Relaxed structures from a DFT study of these cases:
- an O vacancy with added S near the interface of amorphous HfO2 on amorphous In2O3
- an O vacancy near the interface of amorphous HfO2 on amorphous In2O3

They can include metastable forms and reference structures, such as a clean host or a free molecule. Learned potentials proposed many of the starting structures, and made any amorphous part.

A periodic cell (Hf40In52O157S, charge +2), relaxed in r2SCAN:
250
Lattice="11 0 0 0 11 0 0 0 26.2338" pbc="T T T"
O 10.897 9.496 0.012
Hf 7.729 8.148 0.227
Hf 5.514 5.522 0.299
O 9.531 7.185 0.307
O 5.839 9.487 0.256
O 10.964 4.582 0.41
O 3.836 6.493 0.54
In 9.834 0.231 0.635
O 1.065 0.848 0.552
O 7.729 0.873 0.74
In 1.764 5.72 0.656
O 2.708 3.701 0.986
O 2.793 9.697 1.107
In 5.718 0.366 1.373
In 0.756 2.908 1.372
In 4.314 8.321 1.432
O 3.774 1.296 1.574
O 6.463 7.245 1.658
O 8.651 9.375 1.678
O 9.898 2.006 1.864
In 10.697 8.368 1.918
In 7.918 2.871 2.015
O 5.541 4.651 2.078
O 1.487 7.313 2.116
In 2.115 0.173 2.43
O 6.079 2.054 2.615
In 4.164 3.104 2.671
O 0.986 4.815 2.879
O 8.184 4.696 3.12
O 0.176 10.234 3.075
O 5.587 10.192 3.223
O 1.363 1.988 3.274
In 7.444 9.185 3.321
In 6.408 5.982 3.446
O 4.236 7.51 3.42
In 10.108 5.381 3.582
O 9.948 7.489 3.736
In 2.329 6.489 3.814
In 10.284 1.453 3.882
O 8.238 1.964 4.056
O 3.47 4.539 4.168
In 6.311 0.975 4.529
O 7.084 7.605 4.521
O 2.674 10.575 4.462
O 4.326 2.021 4.619
In 1.538 3.647 4.633
O 10.394 3.462 4.744
In 4.208 9.069 4.859
O 7.797 10.415 4.966
In 0.775 9.648 5.052
O 2.198 8.091 5.321
In 8.231 3.636 5.38
O 6.345 5.046 5.407
O 1.248 5.625 5.57
O 10.66 0.498 5.672
O 9.175 5.526 5.664
In 8.879 7.55 5.65
In 4.745 3.741 5.798
In 3.155 0.918 6.064
O 6.666 2.423 6.172
O 5.048 10.72 6.219
O 1.789 2.596 6.421
O 10.297 8.922 6.459
In 8.924 10.618 6.64
O 4.573 7.926 6.652
In 10.71 4.949 6.964
In 2.575 6.756 7.015
In 5.97 6.346 7.126
O 7.508 7.899 7.221
O 4.131 5.211 7.265
O 4.17 2.357 7.438
O 9.617 3.124 7.434
In 0.272 1.616 7.49
O 1.823 10.892 7.457
In 5.964 1.391 7.815
In 5.709 9.342 7.855
O 1.51 5.02 8.127
O 7.341 10.791 8.109
O 10.017 6.465 8.3
O 10.06 0.125 8.361
In 2.942 3.636 8.527
In 0.22 9.2 8.477
O 7.223 5.192 8.613
O 1.665 7.704 8.647
O 4.631 0.05 9.096
In 8.194 7.17 9.115
O 5.835 7.715 9.166
In 8.666 3.514 9.323
In 2.57 0.296 9.421
O 1.517 2.145 9.363
O 6.582 2.422 9.559
In 0.608 6.026 9.689
O 9.467 8.859 9.699
O 10.422 4.326 10.036
In 8.623 10.832 9.997
O 4.001 4.106 10.236
In 5.983 4.51 10.183
O 1.148 10.062 10.235
O 9.272 1.826 10.633
In 5.592 0.915 10.817
O 6.639 10.074 10.914
In 0.336 2.829 11.111
O 7.833 7.324 11.233
In 5.616 8.057 11.204
O 7.784 4.305 11.305
O 0.339 7.133 11.398
O 3.459 0.971 11.582
O 1.66 4.728 11.593
In 1.805 8.659 11.591
O 5.665 5.939 11.727
O 3.491 7.519 11.661
In 9.599 8.277 11.836
In 3.624 5.416 12.014
O 8.994 10.305 12.081
S 3.592 10.429 12.332
In 8.279 2.646 12.434
O 6.632 1.331 12.515
O 0.972 1.645 12.789
In 7.606 5.869 12.792
O 10.221 3.691 12.902
In 0.191 5.523 12.947
O 4.514 3.697 13.111
O 5.775 8.703 13.246
O 0.298 9.032 13.229
In 7.096 10.358 13.151
In 2.922 2.465 13.261
O 9.473 6.806 13.444
In 10.316 10.853 13.568
O 9.246 1.593 14.008
O 7.274 3.647 14.215
O 4.005 6.023 14.224
O 1.605 3.953 14.29
Hf 0.119 2.63 14.607
O 6.563 6.222 14.613
O 8.915 9.373 14.644
O 0.82 6.434 14.743
In 2.332 10.482 14.664
O 3.563 1.213 14.774
Hf 5.405 4.342 14.841
Hf 4.907 7.893 14.873
O 6.953 0.326 15.117
O 0.538 0.531 15.144
Hf 10.534 8.019 15.136
Hf 7.973 2.214 15.617
Hf 2.467 5.529 15.569
O 1.369 8.863 15.592
O 4.121 9.723 15.568
O 9.699 3.603 15.67
O 3.644 3.881 15.944
O 6.459 8.447 15.935
Hf 4.994 0.623 16.147
O 5.948 2.578 16.227
O 9.303 6.456 16.27
O 3.436 7.217 16.379
Hf 8.146 10.039 16.497
O 9.189 0.807 16.556
O 0.934 2.442 16.601
Hf 7.324 6.778 16.585
O 5.819 5.324 16.752
O 10.128 9.28 16.878
Hf 9.465 4.659 17.338
Hf 0.152 0.754 17.399
O 1.799 5.035 17.401
Hf 2.229 8.471 17.403
O 8.088 3.164 17.509
O 6.284 10.666 17.46
O 3.738 1.063 17.626
Hf 2.623 3.089 17.656
O 7.96 8.315 17.836
O 1.562 10.373 17.846
Hf 6.308 3.938 18.053
O 0.681 7.424 18.089
O 7.759 5.553 18.306
O 4.464 3.366 18.551
O 10.687 4.399 18.81
O 8.54 10.37 18.776
O 1.566 1.636 18.931
Hf 9.964 8.585 18.851
O 10.143 1.529 19.03
O 3.239 9.007 19.121
Hf 6.624 9.643 19.127
Hf 2.992 0.106 19.372
Hf 1.273 5.783 19.405
O 5.9 7.794 19.351
O 2.198 3.852 19.637
O 3.193 6.266 19.582
O 9.101 7.171 19.943
O 5.011 10.631 19.947
Hf 0.304 2.877 20.147
O 6.165 4.448 20.101
Hf 7.184 6.381 20.276
O 10.534 9.883 20.261
Hf 8.992 0.566 20.423
Hf 4.149 3.609 20.535
Hf 4.077 7.671 20.514
O 7.246 1.764 20.582
O 0.546 7.408 20.615
O 3.726 1.645 20.775
O 7.264 10.197 21.038
O 0.352 4.875 21.181
O 1.978 10.697 21.198
O 9.637 2.438 21.338
O 8.489 5.086 21.299
O 5.51 6.663 21.533
Hf 5.686 0.726 21.559
Hf 0.892 9.061 21.749
Hf 7.497 3.448 21.837
Hf 9.95 6.491 21.855
O 1.148 2.422 21.988
O 3.255 4.681 21.967
O 7.839 7.542 22.016
O 2.822 8.027 22.049
O 5.423 2.803 22.159
O 9.364 0.086 22.374
O 10.046 8.486 22.645
O 4.291 10.884 22.727
Hf 2.522 1.022 22.817
Hf 8.09 9.525 22.885
Hf 1.374 4.406 23.024
O 6.499 4.764 23.18
O 0.688 6.423 23.195
Hf 10.276 1.734 23.29
Hf 6.532 6.78 23.422
O 6.818 0.298 23.483
O 8.267 2.763 23.52
Hf 4.481 4.372 23.614
O 6.195 8.811 23.638
O 0.857 0.541 23.813
O 3.03 2.793 23.803
O 1.185 8.99 23.833
O 9.24 6.251 23.914
O 10.813 3.603 24.003
O 4.619 6.402 24.033
Hf 2.652 7.274 24.033
O 2.548 5.198 24.484
Hf 5.051 10.273 24.543
Hf 10.491 7.845 24.709
O 8.603 8.991 24.803
O 3.169 0.416 24.861
O 3.544 8.895 24.92
O 9.383 1.073 25.01
Hf 7.458 1.741 25.094
In 9.417 4.671 25.279
O 4.995 3.876 25.518
O 6.924 6.539 25.454
Hf 1.798 10.088 25.544
O 5.507 1.121 25.554
O 1.283 7.321 25.613
In 3.553 2.244 25.865
O 7.867 3.555 26.168

A periodic cell (Hf40In52O157S, charge +2), relaxed in r2SCAN:
250
Lattice="11 0 0 0 11 0 0 0 26.2338" pbc="T T T"
Hf 7.746 8.134 0.204
Hf 5.631 5.468 0.306
O 9.553 7.173 0.275
O 5.846 9.472 0.271
O 10.983 4.589 0.387
In 1.829 5.681 0.517
O 3.928 6.421 0.507
O 1.056 0.855 0.566
In 9.839 0.24 0.657
O 7.73 0.901 0.757
O 2.718 3.684 0.986
O 2.782 9.693 1.103
In 4.287 8.288 1.329
In 5.728 0.353 1.394
In 0.75 2.92 1.38
O 3.787 1.289 1.589
O 6.541 7.162 1.605
O 8.676 9.383 1.638
O 9.892 2.021 1.908
In 10.757 8.335 1.854
In 7.907 2.881 2.031
O 1.54 7.237 2.026
O 5.614 4.597 2.089
In 2.12 0.174 2.431
O 6.104 2.018 2.66
In 4.21 3.083 2.676
O 0.966 4.754 2.873
O 0.212 10.184 3.023
O 8.195 4.698 3.161
O 1.348 1.972 3.28
O 4.311 7.483 3.343
In 7.495 9.237 3.292
O 5.622 10.201 3.251
In 6.356 6.025 3.442
In 10.126 5.393 3.564
In 2.39 6.451 3.721
O 10.011 7.502 3.697
In 10.287 1.508 3.937
O 8.247 2.005 4.111
O 3.519 4.541 4.128
O 7.106 7.646 4.463
O 2.695 10.589 4.48
In 6.34 0.973 4.6
In 1.602 3.63 4.595
O 4.356 2.028 4.652
In 4.254 9.068 4.789
O 10.43 3.493 4.871
In 0.789 9.605 4.978
O 7.879 10.43 4.962
O 2.253 8.075 5.194
In 8.167 3.727 5.339
O 6.345 5.075 5.406
O 1.31 5.633 5.495
O 9.191 5.582 5.644
In 8.891 7.603 5.582
O 10.734 0.497 5.675
In 4.774 3.721 5.83
In 3.222 0.896 6.112
O 5.114 10.71 6.168
O 6.698 2.441 6.257
O 1.889 2.619 6.388
O 10.35 8.915 6.443
O 4.592 7.934 6.608
In 8.99 10.612 6.648
In 10.779 4.9 6.808
In 2.623 6.756 6.894
O 4.127 5.217 7.205
In 5.974 6.364 7.167
O 7.542 7.951 7.159
In 0.363 1.701 7.482
O 4.212 2.336 7.512
O 9.782 3.197 7.609
O 1.926 10.953 7.579
In 5.709 9.404 7.808
In 6.048 1.466 7.992
O 1.493 5.037 8.085
O 7.463 10.834 8.2
O 10.191 0.184 8.312
O 9.799 6.072 8.436
O 1.59 7.73 8.416
In 0.424 9.413 8.444
In 2.968 3.686 8.528
O 7.171 5.22 8.641
In 8.162 7.306 9.084
O 5.914 7.775 9.1
O 4.766 10.934 9.117
O 1.505 2.228 9.319
In 9.005 4.073 9.38
In 0.609 6.211 9.528
In 2.704 0.435 9.565
O 9.598 8.88 9.601
O 6.469 2.321 9.808
In 8.865 0.052 9.917
O 4.031 4.385 10.116
In 6.044 4.381 10.23
O 1.311 10.065 10.292
O 10.67 4.614 10.531
O 9.438 2.026 10.562
In 5.473 0.801 11.034
In 0.451 2.769 11.13
In 5.51 7.927 11.131
O 3.433 7.314 11.21
O 7.848 7.387 11.2
O 3.493 1.343 11.325
O 7.903 4.386 11.283
O 0.473 7.115 11.371
O 6.287 9.835 11.518
In 9.661 8.29 11.727
In 1.904 8.628 11.658
O 5.723 5.918 11.776
O 9.085 10.375 11.896
O 1.895 4.263 11.963
In 3.67 5.368 12.006
In 8.372 2.694 12.399
O 6.828 1.324 12.469
O 0.919 1.489 12.814
In 0.175 5.432 12.754
In 7.624 5.91 12.8
S 3.687 9.964 12.797
O 10.258 3.609 13.008
In 2.94 2.436 13.097
O 4.593 3.668 13.133
O 0.224 9 13.18
In 7.346 10.458 13.232
O 9.486 6.803 13.345
O 4.596 8.701 13.366
In 10.461 10.926 13.394
O 9.196 1.51 14.006
O 7.297 3.708 14.23
O 3.905 5.991 14.248
O 1.633 3.778 14.461
O 8.836 9.436 14.529
O 6.473 6.303 14.564
O 0.781 6.366 14.595
Hf 0.115 2.566 14.664
O 3.595 1.213 14.759
Hf 5.378 4.336 14.837
In 2.304 10.517 14.874
Hf 10.523 7.982 15.013
O 6.878 0.347 15.134
Hf 4.725 7.77 15.129
O 0.474 0.475 15.204
Hf 2.353 5.422 15.539
Hf 7.952 2.23 15.604
O 1.34 8.755 15.556
O 9.694 3.55 15.708
O 6.458 8.503 15.814
O 3.658 3.898 16.025
O 3.95 9.665 15.973
Hf 4.954 0.65 16.195
O 5.929 2.608 16.231
O 9.285 6.435 16.195
Hf 7.336 6.817 16.523
O 3.375 7.089 16.494
Hf 8.107 10.043 16.46
O 9.131 0.812 16.581
O 0.891 2.395 16.684
O 5.802 5.416 16.729
O 10.052 9.22 16.786
Hf 9.45 4.661 17.333
Hf 0.078 0.752 17.447
O 1.672 5 17.382
Hf 2.235 8.507 17.389
O 8.046 3.2 17.506
O 6.287 10.704 17.478
O 3.693 1.122 17.659
Hf 2.598 3.08 17.679
O 7.897 8.332 17.803
O 1.532 10.392 17.804
Hf 6.272 3.998 18.022
O 0.676 7.451 18.098
O 7.748 5.598 18.268
O 4.449 3.399 18.564
Hf 9.946 8.594 18.797
O 8.55 10.357 18.78
O 10.622 4.421 18.854
O 1.516 1.612 19.004
O 10.079 1.578 19.051
Hf 6.614 9.664 19.126
O 3.174 9.018 19.161
O 5.87 7.824 19.339
Hf 2.956 0.121 19.392
Hf 1.245 5.79 19.385
O 2.169 3.855 19.635
O 3.18 6.239 19.57
O 9.098 7.197 19.916
O 4.991 10.654 19.937
O 6.17 4.469 20.079
Hf 0.272 2.894 20.166
Hf 7.184 6.4 20.238
O 10.565 9.886 20.206
Hf 8.968 0.58 20.431
Hf 4.138 3.64 20.535
Hf 4.059 7.658 20.487
O 7.238 1.78 20.595
O 0.55 7.388 20.625
O 3.719 1.669 20.778
O 7.248 10.226 21.039
O 0.34 4.88 21.201
O 1.971 10.723 21.224
O 8.474 5.112 21.282
O 9.611 2.458 21.368
Hf 5.661 0.753 21.544
O 5.508 6.656 21.495
Hf 0.886 9.068 21.711
Hf 7.495 3.469 21.838
Hf 9.949 6.501 21.838
O 1.127 2.432 22.009
O 3.233 4.696 21.979
O 7.829 7.571 21.991
O 2.825 8.047 22.026
O 5.413 2.833 22.149
O 9.377 0.089 22.369
O 10.05 8.498 22.617
O 4.29 10.91 22.736
Hf 2.505 1.038 22.833
Hf 8.088 9.537 22.879
Hf 1.363 4.416 23.03
O 6.493 4.779 23.18
O 0.698 6.444 23.198
Hf 10.265 1.751 23.307
Hf 6.506 6.801 23.375
O 6.821 0.319 23.502
O 8.251 2.789 23.539
Hf 4.479 4.384 23.612
O 6.193 8.831 23.633
O 3.023 2.81 23.811
O 1.193 9.024 23.798
O 0.85 0.573 23.854
O 9.262 6.26 23.889
O 10.8 3.62 24.01
O 4.591 6.423 23.958
Hf 2.657 7.301 23.992
O 2.533 5.217 24.514
Hf 5.057 10.293 24.539
Hf 10.506 7.856 24.672
O 8.616 8.993 24.781
O 3.172 0.422 24.869
O 3.554 8.898 24.925
O 9.372 1.098 25.032
Hf 7.449 1.759 25.103
In 9.411 4.702 25.283
O 6.938 6.548 25.394
O 5.013 3.863 25.503
Hf 1.789 10.094 25.531
O 5.508 1.116 25.579
O 1.308 7.374 25.592
In 3.559 2.243 25.87
O 7.832 3.614 26.193
O 10.894 9.506 26.222

A periodic cell (Hf40In52O157S, charge +3, net moment 1 μB), relaxed in r2SCAN:
250
Lattice="11 0 0 0 11 0 0 0 26.2338" pbc="T T T"
O 10.878 9.471 0.012
Hf 7.72 8.13 0.197
Hf 5.569 5.471 0.319
O 9.524 7.166 0.313
O 5.843 9.476 0.263
O 10.969 4.541 0.435
In 1.837 5.606 0.47
In 9.792 0.193 0.63
O 1.056 0.783 0.561
O 3.877 6.428 0.577
O 7.717 0.875 0.736
O 2.696 3.635 0.985
O 2.703 9.555 1.186
In 0.736 2.804 1.268
In 5.735 0.348 1.385
In 4.362 8.295 1.396
O 3.775 1.238 1.582
O 6.476 7.213 1.654
O 8.625 9.368 1.667
O 9.88 1.963 1.876
In 10.638 8.358 1.892
In 7.914 2.877 2.041
O 5.581 4.59 2.097
O 1.438 7.162 2.08
In 2.111 0.146 2.449
O 6.096 2.011 2.65
In 4.179 3.051 2.679
O 1.043 5.042 2.875
O 0.184 10.184 3.048
O 8.217 4.725 3.094
O 1.359 2.034 3.218
O 5.565 10.172 3.229
In 7.418 9.18 3.312
In 6.44 5.95 3.447
O 4.249 7.526 3.406
In 10.11 5.398 3.604
O 9.992 7.507 3.746
In 2.439 6.471 3.849
In 10.285 1.479 3.9
O 8.248 2.022 4.117
O 3.5 4.52 4.148
O 7.095 7.59 4.507
O 2.627 10.586 4.495
In 6.311 0.969 4.576
O 4.311 2.011 4.642
In 1.585 3.646 4.615
O 10.457 3.506 4.684
In 4.208 9.095 4.853
O 7.818 10.422 4.936
In 0.736 9.596 5.026
O 2.208 8.079 5.286
O 6.387 5.023 5.414
In 8.242 3.643 5.473
O 1.303 5.599 5.586
In 8.875 7.549 5.63
O 10.655 0.47 5.661
O 9.243 5.532 5.713
In 4.773 3.717 5.817
In 3.138 0.899 6.117
O 6.65 2.405 6.23
O 5.032 10.709 6.192
O 1.762 2.587 6.4
O 10.303 8.889 6.487
In 8.909 10.578 6.646
O 4.569 7.931 6.653
In 10.79 4.886 6.973
In 2.603 6.76 7.007
In 5.974 6.347 7.137
O 4.142 5.207 7.221
O 7.552 7.842 7.226
O 9.585 3.13 7.387
In 0.264 1.6 7.494
O 4.146 2.343 7.465
O 1.816 10.932 7.575
In 5.941 1.381 7.888
In 5.622 9.361 7.909
O 1.54 5.031 8.144
O 7.322 10.763 8.097
O 10.022 0.141 8.361
O 9.991 6.231 8.507
In 0.282 9.317 8.517
In 2.947 3.626 8.554
O 7.199 5.188 8.624
O 1.589 7.701 8.567
O 4.628 10.984 9.07
In 8.129 7.187 9.169
O 5.858 7.705 9.167
O 1.401 2.225 9.324
In 8.589 3.519 9.285
In 2.575 0.406 9.576
O 6.557 2.422 9.609
O 9.472 8.838 9.654
In 0.818 6.052 9.781
O 10.329 4.478 9.933
In 8.574 10.828 9.979
O 3.971 4.337 10.171
In 5.969 4.526 10.232
O 1.167 10.079 10.303
O 9.29 1.889 10.588
In 5.504 0.882 10.904
O 6.617 10.066 10.932
In 0.289 2.896 11.065
O 3.513 1.492 11.21
In 5.581 8.055 11.22
O 7.785 4.332 11.3
O 7.813 7.361 11.264
O 0.351 7.176 11.426
O 3.443 7.45 11.418
O 1.592 4.77 11.498
In 1.823 8.684 11.692
O 5.671 5.958 11.784
In 9.598 8.298 11.819
In 3.605 5.433 12.03
O 9.028 10.345 12.023
In 8.259 2.663 12.415
O 6.679 1.302 12.528
S 3.525 10.289 12.547
O 0.925 1.643 12.736
O 10.219 3.721 12.819
In 7.594 5.881 12.825
In 0.17 5.556 12.959
In 2.984 2.354 13.11
O 4.481 3.742 13.125
O 0.23 9.053 13.241
In 7.167 10.346 13.188
O 5.744 8.745 13.264
O 9.45 6.827 13.438
In 10.432 10.978 13.399
O 9.263 1.631 13.985
O 7.268 3.715 14.193
O 1.622 3.982 14.203
O 3.954 6.099 14.197
Hf 0.153 2.672 14.582
O 6.519 6.278 14.633
O 8.846 9.424 14.612
O 0.782 6.467 14.744
O 3.575 1.279 14.794
Hf 5.383 4.385 14.84
In 2.338 10.539 14.788
Hf 4.879 7.949 14.908
O 6.945 0.386 15.134
O 0.524 0.572 15.125
Hf 10.5 8.09 15.099
Hf 2.438 5.559 15.548
Hf 7.985 2.261 15.587
O 9.729 3.661 15.623
O 1.353 8.873 15.585
O 4.106 9.764 15.702
O 3.63 3.94 15.953
O 6.442 8.497 15.954
Hf 5.003 0.681 16.165
O 5.955 2.642 16.22
O 9.281 6.503 16.259
O 3.42 7.228 16.388
Hf 8.136 10.095 16.482
O 9.183 0.862 16.554
O 0.939 2.483 16.582
Hf 7.306 6.819 16.588
O 5.809 5.364 16.765
O 10.107 9.324 16.849
Hf 9.485 4.706 17.306
Hf 0.142 0.802 17.382
O 1.764 5.073 17.391
Hf 2.221 8.5 17.393
O 8.109 3.222 17.466
O 6.295 10.729 17.48
O 3.746 1.128 17.645
Hf 2.623 3.135 17.651
O 7.952 8.357 17.843
O 1.577 10.427 17.793
Hf 6.319 3.971 18.041
O 0.668 7.471 18.11
O 7.765 5.586 18.304
O 4.461 3.43 18.547
O 10.672 4.429 18.816
Hf 9.939 8.619 18.824
O 8.544 10.404 18.781
O 1.552 1.67 18.923
O 10.134 1.556 19.034
O 3.206 9.037 19.127
Hf 6.626 9.671 19.121
O 5.897 7.818 19.343
Hf 2.984 0.142 19.355
Hf 1.263 5.812 19.4
O 2.19 3.882 19.639
O 3.189 6.282 19.59
O 9.113 7.196 19.945
O 4.997 10.64 19.951
Hf 0.293 2.904 20.14
O 6.18 4.462 20.104
Hf 7.192 6.401 20.258
O 10.538 9.893 20.252
Hf 8.991 0.586 20.425
Hf 4.144 3.645 20.525
Hf 4.077 7.701 20.493
O 7.243 1.779 20.59
O 0.565 7.408 20.648
O 3.736 1.676 20.759
O 7.257 10.214 21.043
O 0.342 4.887 21.196
O 1.975 10.729 21.196
O 9.63 2.458 21.349
O 8.486 5.11 21.303
Hf 5.671 0.749 21.545
O 5.508 6.674 21.515
Hf 0.888 9.085 21.735
Hf 7.498 3.468 21.835
Hf 9.955 6.505 21.849
O 1.143 2.438 21.992
O 3.244 4.689 21.992
O 7.839 7.558 22.021
O 2.837 8.062 22.045
O 5.418 2.826 22.163
O 9.364 0.096 22.378
O 10.053 8.496 22.65
O 4.288 10.912 22.738
Hf 2.501 1.025 22.82
Hf 8.09 9.533 22.88
Hf 1.367 4.408 23.02
O 6.498 4.772 23.193
O 0.705 6.432 23.211
Hf 10.271 1.745 23.29
Hf 6.499 6.792 23.391
O 6.818 0.309 23.501
O 8.266 2.788 23.535
Hf 4.49 4.357 23.611
O 6.194 8.82 23.649
O 0.844 0.549 23.815
O 3.036 2.783 23.816
O 1.193 8.997 23.832
O 9.27 6.247 23.924
O 10.824 3.604 24.029
O 4.588 6.398 23.995
Hf 2.657 7.286 23.999
O 2.525 5.193 24.529
Hf 5.049 10.283 24.533
Hf 10.498 7.837 24.697
O 8.61 8.989 24.802
O 3.153 0.379 24.891
O 9.381 1.096 25.025
O 3.556 8.873 24.95
Hf 7.452 1.748 25.089
In 9.409 4.663 25.287
O 6.908 6.537 25.433
O 4.994 3.861 25.522
O 5.5 1.114 25.565
O 1.305 7.343 25.628
Hf 1.798 10.033 25.565
In 3.576 2.209 25.859
O 7.841 3.578 26.195

A periodic cell (Hf40In52O157S, charge +3, net moment 1 μB), relaxed in r2SCAN:
250
Lattice="11 0 0 0 11 0 0 0 26.2338" pbc="T T T"
O 10.883 9.467 0.018
Hf 7.727 8.12 0.218
Hf 5.578 5.468 0.335
O 9.533 7.156 0.318
O 5.849 9.469 0.267
O 10.975 4.545 0.453
In 1.843 5.613 0.515
In 9.798 0.187 0.631
O 1.075 0.78 0.552
O 3.884 6.425 0.578
O 7.731 0.864 0.736
O 2.715 3.634 0.983
In 0.757 2.796 1.245
O 2.716 9.565 1.183
In 5.76 0.337 1.399
In 4.367 8.291 1.394
O 3.806 1.241 1.591
O 6.484 7.201 1.655
O 8.64 9.363 1.68
O 9.899 1.96 1.856
In 10.661 8.374 1.906
In 7.938 2.883 2.032
O 5.598 4.592 2.111
O 1.486 7.227 2.091
In 2.14 0.16 2.444
O 6.129 2.011 2.647
In 4.209 3.051 2.692
O 1.092 5.092 2.852
O 8.264 4.764 2.967
O 0.208 10.22 3.048
O 1.399 2.055 3.197
O 5.621 10.18 3.253
In 6.513 5.936 3.449
O 4.269 7.545 3.401
In 7.469 9.179 3.353
In 10.131 5.409 3.555
O 10.041 7.523 3.757
In 10.326 1.497 3.875
In 2.469 6.498 3.863
O 8.285 2.053 4.113
O 3.537 4.518 4.159
O 7.173 7.568 4.516
O 2.686 10.61 4.485
In 6.366 0.984 4.583
O 10.5 3.521 4.638
In 1.613 3.675 4.601
O 4.386 2.009 4.656
In 4.244 9.1 4.849
In 0.793 9.636 5.014
O 7.869 10.449 4.957
O 2.245 8.111 5.304
O 6.433 4.997 5.416
In 8.301 3.616 5.526
O 10.726 0.532 5.649
O 9.24 5.523 5.623
O 1.346 5.629 5.572
In 8.959 7.552 5.683
In 4.812 3.711 5.835
In 3.225 0.903 6.122
O 5.11 10.696 6.206
O 6.721 2.373 6.269
O 1.879 2.615 6.371
O 10.357 8.96 6.457
O 4.615 7.912 6.623
In 8.986 10.636 6.638
In 10.789 5.004 6.947
In 2.653 6.775 7.023
In 6.023 6.346 7.127
O 4.188 5.203 7.236
O 7.55 7.93 7.191
O 9.659 3.179 7.376
In 0.373 1.673 7.459
O 4.218 2.329 7.507
O 1.923 10.943 7.568
In 5.746 9.352 7.83
In 6.024 1.401 7.965
O 1.563 5.055 8.125
O 10.037 6.51 8.236
O 7.452 10.795 8.2
O 10.184 0.181 8.302
In 2.987 3.661 8.539
In 0.362 9.303 8.475
O 7.255 5.204 8.62
O 1.693 7.737 8.602
In 8.233 7.217 9.098
O 5.915 7.716 9.116
O 4.771 10.942 9.131
O 1.488 2.229 9.303
In 8.695 3.587 9.299
In 2.657 0.418 9.56
O 6.673 2.429 9.653
In 0.641 6.094 9.652
O 9.532 8.918 9.651
In 8.854 10.969 9.916
O 10.416 4.43 10.026
O 4.032 4.271 10.182
In 6.024 4.483 10.219
O 1.234 10.094 10.309
O 9.389 1.917 10.598
In 5.496 0.775 10.993
In 0.385 2.915 11.062
In 5.491 7.923 11.132
O 3.41 7.322 11.221
O 7.822 7.344 11.204
O 3.529 1.364 11.268
O 7.827 4.365 11.321
O 0.319 7.149 11.383
O 6.282 9.825 11.533
O 1.624 4.718 11.577
In 1.843 8.598 11.601
O 5.662 5.927 11.805
In 9.576 8.31 11.787
O 9.043 10.385 11.948
In 3.592 5.364 12.006
In 8.331 2.7 12.415
O 6.775 1.335 12.459
O 0.939 1.593 12.73
In 7.587 5.891 12.813
S 3.623 9.943 12.779
O 10.242 3.682 12.901
In 0.138 5.541 12.894
In 3.001 2.281 13.106
O 4.481 3.688 13.138
O 0.195 9.028 13.209
In 7.32 10.469 13.259
In 10.516 10.994 13.297
O 9.426 6.83 13.414
O 4.569 8.727 13.375
O 9.231 1.56 13.986
O 7.254 3.707 14.231
O 1.638 3.869 14.252
O 3.88 6.005 14.256
Hf 0.129 2.628 14.603
O 6.441 6.306 14.58
O 8.785 9.424 14.572
O 0.734 6.401 14.711
O 3.607 1.175 14.781
Hf 5.342 4.346 14.843
In 2.295 10.488 14.89
O 6.886 0.381 15.145
O 0.492 0.529 15.126
Hf 4.699 7.786 15.134
Hf 10.476 8.054 15.055
Hf 7.959 2.253 15.606
Hf 2.344 5.436 15.55
O 1.315 8.779 15.593
O 9.712 3.604 15.668
O 6.42 8.51 15.842
O 3.61 3.878 15.996
O 3.936 9.664 16.001
Hf 4.96 0.65 16.231
O 9.259 6.471 16.226
O 5.924 2.616 16.252
Hf 7.304 6.827 16.538
O 3.347 7.092 16.497
Hf 8.099 10.065 16.478
O 9.142 0.835 16.57
O 0.92 2.433 16.61
O 5.778 5.398 16.733
O 10.048 9.261 16.81
Hf 9.456 4.691 17.324
Hf 0.091 0.792 17.411
O 1.678 5.01 17.4
Hf 2.219 8.512 17.414
O 8.066 3.221 17.485
O 6.286 10.711 17.494
O 3.701 1.135 17.682
Hf 2.592 3.096 17.695
O 7.887 8.342 17.813
O 1.522 10.412 17.803
Hf 6.278 3.995 18.03
O 0.657 7.463 18.133
O 7.732 5.601 18.277
O 4.437 3.437 18.564
Hf 9.926 8.602 18.815
O 8.537 10.366 18.786
O 10.62 4.423 18.853
O 1.513 1.642 18.967
O 10.092 1.561 19.044
Hf 6.606 9.655 19.141
O 3.155 9.025 19.182
Hf 2.947 0.127 19.4
Hf 1.236 5.797 19.411
O 5.863 7.815 19.358
O 3.168 6.254 19.598
O 2.163 3.864 19.66
O 9.09 7.196 19.933
O 4.981 10.643 19.948
O 6.169 4.459 20.095
Hf 0.265 2.897 20.167
O 10.541 9.872 20.239
Hf 7.176 6.392 20.258
Hf 8.972 0.569 20.433
Hf 4.131 3.639 20.544
Hf 4.053 7.668 20.515
O 7.233 1.764 20.598
O 0.546 7.381 20.67
O 3.712 1.667 20.776
O 7.245 10.204 21.049
O 0.326 4.873 21.218
O 1.956 10.721 21.225
O 8.473 5.102 21.295
O 9.612 2.445 21.362
O 5.502 6.655 21.523
Hf 5.659 0.741 21.552
Hf 0.875 9.065 21.744
Hf 7.491 3.457 21.838
Hf 9.939 6.495 21.861
O 1.123 2.427 22.016
O 3.232 4.686 22.004
O 7.832 7.549 22.02
O 2.819 8.042 22.061
O 5.409 2.82 22.159
O 9.366 0.078 22.377
O 10.045 8.485 22.656
O 4.28 10.899 22.744
Hf 2.497 1.022 22.843
Hf 8.083 9.523 22.893
Hf 1.357 4.401 23.042
O 6.493 4.76 23.195
O 0.685 6.418 23.235
Hf 10.266 1.735 23.299
Hf 6.505 6.779 23.403
O 6.812 0.296 23.499
O 8.257 2.767 23.528
Hf 4.483 4.359 23.625
O 6.19 8.808 23.65
O 0.843 0.541 23.841
O 3.034 2.78 23.827
O 1.185 8.986 23.841
O 9.249 6.24 23.927
O 10.813 3.594 24.049
O 4.589 6.396 24.001
Hf 2.653 7.276 24.02
O 2.526 5.188 24.54
Hf 5.052 10.274 24.541
Hf 10.497 7.827 24.707
O 8.607 8.979 24.81
O 3.163 0.378 24.897
O 9.378 1.078 25.023
O 3.554 8.87 24.955
Hf 7.454 1.742 25.094
In 9.413 4.675 25.311
O 6.914 6.53 25.44
O 5.007 3.858 25.527
O 5.51 1.103 25.572
O 1.302 7.33 25.641
Hf 1.798 10.039 25.565
In 3.597 2.206 25.87
O 7.848 3.565 26.181
